Relaxed surfaces of BaLu2S4 (Pnma)

Miller indices refer to the conventional cell with roughly a = 12.1 Å, b = 4.0 Å, c = 14.3 Å. A slab's termination, or an adsorbate's site, needn't be the most stable one. Unless it was free, the lattice is the bulk crystal's, which may come from another functional.

A (100) slab (4 Ba, 8 Lu and 16 S atoms), relaxed in r2SCAN:
28
Lattice="3.9588 0 0 0 14.3051 0 0 0 27.7502" pbc="T T F"
Ba 2.969 2.461 8.228
S 0.99 4.733 8.422
S 0.99 0.266 9.257
S 2.969 8.232 9.716
Lu 2.969 5.691 10.021
Lu 2.969 12.9 10.13
S 0.99 11.295 10.579
S 2.969 3.049 11.198
Lu 0.99 8.687 11.36
S 0.99 6.062 11.826
Lu 0.99 1.477 11.966
S 2.969 13.988 12.406
S 2.969 9.393 13.269
Ba 0.99 11.904 13.817
Ba 2.969 4.751 13.933
S 0.99 2.24 14.481
S 0.99 6.836 15.344
Lu 2.969 8.629 15.785
S 2.969 13.214 15.924
Lu 2.969 1.534 16.39
S 0.99 10.201 16.552
S 2.969 4.142 17.172
Lu 0.99 5.747 17.621
Lu 0.99 12.844 17.729
S 0.99 1.079 18.035
S 2.969 7.419 18.494
S 2.969 11.886 19.328
Ba 0.99 9.613 19.522

A (001) slab (4 Ba, 8 Lu and 16 S atoms), relaxed in r2SCAN:
28
Lattice="3.9588 0 0 0 12.1708 0 0 0 29.1528" pbc="T T F"
S 2.969 0.051 8.047
S 0.99 3.557 8.824
Ba 2.969 9.403 9.01
Lu 0.99 0.945 9.469
Lu 2.969 5.027 9.56
S 0.99 6.998 9.642
S 0.99 10.717 10.855
S 2.969 1.517 11.396
S 2.969 5.147 12.101
Lu 0.99 6.957 12.437
Lu 2.969 11.345 12.562
S 2.969 8.632 13.174
Ba 0.99 2.945 13.324
S 0.99 11.955 14.232
S 0.99 5.87 14.921
Ba 0.99 9.03 15.829
S 2.969 2.546 15.979
Lu 2.969 5.259 16.591
Lu 0.99 0.871 16.716
S 2.969 11.233 17.051
S 2.969 7.602 17.756
S 0.99 4.632 18.298
S 0.99 0.912 19.511
Lu 2.969 11.112 19.593
Lu 0.99 7.03 19.683
Ba 2.969 3.318 20.143
S 0.99 9.642 20.329
S 2.969 6.137 21.106

A (101) slab (8 Ba, 16 Lu and 32 S atoms), relaxed in r2SCAN with the first 32 atoms held:
56
Lattice="3.9588 0 0 0 18.7821 0 0 0 35.3057" pbc="T T F"
Ba 2.969 18.659 12.156
S 0.99 5.27 12.727
Lu 0.99 14.16 12.866
S 0.99 11.56 13.667
S 2.969 2.553 14.118
Lu 2.969 9.861 14.233
S 2.969 14.749 14.633
S 0.99 18.081 14.56
S 0.99 8.179 14.995
Ba 2.969 5.713 15.18
Lu 0.99 1.722 15.705
Lu 2.969 17.06 16.098
Ba 0.99 13.069 16.623
S 2.969 10.603 16.808
S 2.969 0.701 17.243
S 0.99 4.033 17.17
Lu 0.99 8.921 17.57
S 0.99 16.229 17.685
S 2.969 7.222 18.136
Lu 2.969 4.622 18.937
S 2.969 13.512 19.076
Ba 0.99 0.123 19.647
S 0.99 9.997 20.086
Lu 0.99 15.022 20.122
S 2.969 2.473 20.478
S 0.99 5.413 20.595
Lu 2.969 11.647 20.95
S 2.969 16.672 20.987
Ba 2.969 7.764 21.426
S 0.99 13.157 21.997
Lu 0.99 3.264 22.136
S 0.99 0.665 22.937
S 0.99 13.645 8.415
Lu 2.969 14.829 9.562
S 2.969 5.715 9.771
Ba 0.99 11.105 10.384
S 0.99 2.052 10.946
Lu 0.99 6.947 10.896
S 0.99 16.177 11.033
S 2.969 13.131 11.434
S 2.969 8.892 11.49
Lu 2.969 3.692 11.575
S 2.969 10.533 23.469
Lu 2.969 17.807 23.479
S 0.99 7.008 23.746
S 2.969 3.756 23.89
S 0.99 16.051 24.103
Ba 2.969 13.636 24.379
Lu 0.99 9.231 24.918
Lu 2.969 6.054 25.553
Ba 0.99 2.232 25.833
S 2.969 18.504 26.152
S 2.969 8.583 26.441
Lu 0.99 16.598 26.604
S 0.99 5.026 26.853
S 2.969 15.046 27.143

A (111) slab (12 Ba, 24 Lu and 48 S atoms), relaxed in r2SCAN:
84
Lattice="12.7985 0 0 1.2245 14.7922 0 0 0 26.7872" pbc="T T F"
S 9.051 11.726 7.923
S 12.468 0.365 8.254
S 13.258 7.344 8.273
S 6.565 8.578 8.508
S 6.376 1.482 8.642
Lu 7.662 13.738 8.674
Ba 11.006 5.431 8.982
S 3.994 5.846 9.116
Lu 2.876 13.922 9.108
Ba 11.549 13.143 9.157
S 5.356 13.04 9.433
S 0.744 3.765 9.514
Lu 13.354 9.465 9.532
Lu 8.61 9.662 9.559
S 1.726 11.803 9.809
Ba 3.882 2.917 9.963
S 9.799 2.724 10.148
Lu 6.247 6.546 10.116
Lu 1.738 6.071 10.293
Ba 4.559 10.077 10.26
Lu 12.23 1.771 10.55
S 11.167 10.039 10.593
S 8.746 7.253 10.905
S 8.883 13.866 10.888
Lu 7.489 1.74 11.01
S 1.704 0.388 11.239
S 1.883 8.551 11.418
S 6.45 4.22 11.49
S 7.477 10.654 11.626
S 12.149 6.241 11.839
S 12.342 14.31 11.931
Lu 6.448 13.119 12.069
S 5.292 7.675 12.227
S 5.174 0.935 12.372
Ba 9.506 4.658 12.622
S 2.742 4.774 12.58
Lu 1.801 13.031 12.587
Lu 12.291 8.673 12.875
Ba 10.276 12.011 12.948
S 4.257 12.042 13.044
S 12.283 2.787 13.115
Lu 7.663 8.478 13.177
Lu 5.135 5.356 13.61
S 8.542 1.792 13.743
S 13.314 11.047 13.673
Ba 2.522 1.823 13.839
Lu 0.507 5.162 13.912
Lu 10.998 0.803 14.201
S 10.056 9.06 14.207
Ba 3.292 9.176 14.165
S 7.625 12.899 14.415
S 7.506 6.159 14.56
Lu 6.35 0.715 14.718
S 0.649 7.593 14.949
S 1.681 14.317 14.856
S 5.322 3.18 15.161
S 6.348 9.614 15.298
S 10.916 5.283 15.37
S 11.095 13.446 15.548
Lu 5.309 12.094 15.777
S 4.052 6.581 15.882
S 5.14 14.761 15.9
S 1.632 3.795 16.194
Lu 13.367 12.063 16.237
Ba 8.24 3.758 16.527
Lu 11.061 7.763 16.494
S 2.999 11.11 16.639
Lu 6.551 7.289 16.671
Ba 8.916 10.917 16.824
S 11.072 2.031 16.978
Lu 4.189 4.172 17.228
Lu 12.243 4.369 17.255
S 12.055 10.069 17.273
S 7.442 0.794 17.354
Ba 1.249 0.691 17.63
S 8.804 7.988 17.671
Lu 11.147 14.704 17.679
Ba 1.792 8.403 17.805
Lu 5.137 0.096 18.113
S 6.422 12.352 18.145
S 6.233 5.256 18.279
S 12.339 6.491 18.514
S 13.129 13.469 18.533
S 3.748 2.108 18.864
